Relaxed point defects in ScSiBa (P4/nmm)

Each is one defect in a periodic cell, named by the atoms that it adds and removes. Nearby atoms may have rearranged, and its site needn't be the most stable one. Unless it was free, the lattice is the bulk crystal's, which may come from another functional.

One Ba vacancy (Ba15Sc16Si16, net moment 10.8 μB), relaxed in r2SCAN+rVV10:
47
Lattice="0 -9.5912 7.54 -9.5912 0 7.54 -19.1823 -19.1823 15.0799" pbc="T T T"
Ba -3.597 -3.597 4.844
Si -5.923 -5.923 6.199
Sc -6.046 -8.392 7.415
Sc -8.392 -6.046 7.415
Sc -1.206 -8.392 7.524
Sc -8.392 -1.206 7.524
Si -8.392 -8.392 8.911
Si -3.619 -8.392 8.924
Si -8.392 -3.619 8.924
Ba -10.759 -10.759 10.203
Ba -6.025 -10.759 10.203
Ba -10.759 -6.025 10.203
Ba -13.188 -13.188 12.384
Ba -8.392 -13.138 12.395
Ba -13.138 -8.392 12.395
Ba -8.392 -8.392 12.409
Si -15.583 -15.583 13.686
Si -10.862 -15.514 13.739
Si -15.514 -10.862 13.739
Si -10.793 -10.793 13.686
Sc -10.739 -17.983 14.955
Sc -17.983 -10.739 14.955
Sc -15.578 -17.983 15.064
Sc -17.983 -15.578 15.064
Sc -13.216 -15.575 15.127
Sc -15.575 -13.216 15.127
Sc -10.801 -13.16 15.127
Sc -13.16 -10.801 15.127
Si -17.983 -17.983 16.397
Si -13.165 -17.983 16.464
Si -17.983 -13.165 16.464
Si -13.188 -13.188 16.525
Ba -20.276 -20.276 17.891
Ba -15.691 -20.276 17.891
Ba -20.276 -15.691 17.891
Ba -15.691 -15.691 17.891
Ba -17.983 -22.829 19.935
Ba -22.829 -17.983 19.935
Si -20.384 -25.174 21.226
Si -25.174 -20.384 21.226
Si -20.453 -20.453 21.279
Sc -22.751 -25.166 22.667
Sc -25.166 -22.751 22.667
Sc -20.392 -22.807 22.667
Sc -22.807 -20.392 22.667
Si -22.779 -22.779 24.065
Ba -25.207 -25.207 25.283

One Sc vacancy (Ba16Sc15Si16, net moment 10.1 μB), relaxed in r2SCAN+rVV10:
47
Lattice="0 -9.5912 7.54 -9.5912 0 7.54 -19.1823 -19.1823 15.0799" pbc="T T T"
Ba -3.617 -3.624 4.818
Si -5.994 -6.006 6.116
Sc -5.994 -8.392 7.54
Sc -1.223 -8.392 7.52
Sc -8.389 -5.998 7.54
Sc -3.6 -5.998 7.54
Sc -5.994 -3.621 7.56
Si -8.399 -3.581 8.919
Si -8.38 -8.392 8.964
Si -3.609 -8.392 8.964
Ba -5.994 -10.788 10.236
Ba -10.763 -10.77 10.262
Ba -10.763 -6.015 10.262
Ba -13.208 -13.161 12.358
Ba -8.372 -13.215 12.358
Ba -13.19 -8.392 12.384
Ba -8.158 -8.392 12.552
Si -15.586 -15.441 13.64
Si -10.806 -15.579 13.7
Si -15.586 -10.778 13.655
Si -10.774 -10.797 13.7
Sc -10.766 -17.983 15.06
Sc -17.968 -15.601 15.08
Sc -13.203 -15.601 15.08
Sc -15.586 -13.164 15.1
Sc -10.79 -13.188 15.08
Sc -17.98 -10.787 15.08
Sc -13.191 -10.787 15.08
Si -18.128 -17.983 16.52
Si -13.044 -17.983 16.52
Si -17.99 -13.204 16.459
Si -13.181 -13.204 16.459
Ba -15.586 -20.147 17.607
Ba -15.586 -15.819 17.607
Ba -20.408 -20.361 17.802
Ba -20.408 -15.606 17.802
Ba -17.963 -22.752 19.898
Ba -17.981 -17.983 19.924
Ba -23.013 -17.983 20.092
Si -20.365 -25.17 21.24
Si -25.177 -20.525 21.18
Si -20.397 -20.388 21.24
Sc -20.381 -22.779 22.62
Sc -27.56 -20.366 22.62
Sc -22.794 -20.366 22.62
Si -22.772 -22.763 23.999
Ba -25.177 -25.179 25.316

One Si vacancy (Ba16Sc16Si15, net moment 14.6 μB), relaxed in r2SCAN+rVV10:
47
Lattice="0 -9.5912 7.54 -9.5912 0 7.54 -19.1823 -19.1823 15.0799" pbc="T T T"
Ba -3.597 -3.597 4.872
Si -5.992 -5.992 6.144
Sc -6.012 -8.392 7.513
Sc -8.392 -6.012 7.513
Sc -3.593 -6.007 7.524
Sc -6.007 -3.593 7.524
Si -8.392 -8.392 8.917
Si -3.607 -8.392 8.908
Si -8.392 -3.607 8.908
Ba -10.789 -10.789 10.234
Ba -5.995 -10.789 10.234
Ba -10.789 -5.995 10.234
Ba -13.188 -13.188 12.412
Ba -8.392 -13.161 12.386
Ba -13.161 -8.392 12.386
Ba -8.392 -8.392 12.366
Si -15.612 -15.612 13.724
Si -10.792 -15.583 13.684
Si -15.583 -10.792 13.684
Si -10.764 -10.764 13.724
Sc -10.772 -17.983 15.053
Sc -13.191 -15.598 15.064
Sc -15.598 -13.191 15.064
Sc -10.778 -13.185 15.064
Sc -17.983 -10.772 15.053
Sc -13.185 -10.778 15.064
Sc -15.658 -17.983 15.18
Sc -17.983 -15.658 15.18
Si -13.178 -17.983 16.448
Si -17.983 -13.178 16.448
Si -13.188 -13.188 16.442
Ba -20.466 -20.466 17.81
Ba -15.501 -20.466 17.81
Ba -20.466 -15.501 17.81
Ba -15.501 -15.501 17.81
Ba -17.983 -17.983 19.705
Ba -17.983 -22.806 19.926
Ba -22.806 -17.983 19.926
Si -20.383 -20.383 21.224
Si -20.355 -25.203 21.264
Si -25.203 -20.355 21.264
Sc -20.369 -22.782 22.604
Sc -22.782 -20.369 22.604
Sc -20.309 -27.575 22.72
Sc -27.575 -20.309 22.72
Si -22.779 -22.779 23.982
Ba -25.178 -25.178 25.314
